Relaxed crystal structures

Pd5BiAs (P4/mmm), relaxed in r2SCAN:
{"group": "P4/mmm", "cell": {"a": 4.069, "c": 7.208}, "sites": [["Pd", "1a", 0, 0, 0], ["Pd", "4i", 0, 0.5, 0.2974], ["Bi", "1c", 0.5, 0.5, 0], ["As", "1b", 0, 0, 0.5]]}

HoPd5As (P4/mmm), relaxed in r2SCAN:
{"group": "P4/mmm", "cell": {"a": 4.065, "c": 7.086}, "sites": [["Ho", "1a", 0, 0, 0], ["Pd", "1c", 0.5, 0.5, 0], ["Pd", "4i", 0, 0.5, 0.2907], ["As", "1d", 0.5, 0.5, 0.5]]}

Pd5GaBi (P4/mmm), relaxed in r2SCAN:
{"group": "P4/mmm", "cell": {"a": 4.065, "c": 7.102}, "sites": [["Pd", "1a", 0, 0, 0], ["Pd", "4i", 0, 0.5, 0.2918], ["Bi", "1c", 0.5, 0.5, 0], ["Ga", "1b", 0, 0, 0.5]]}
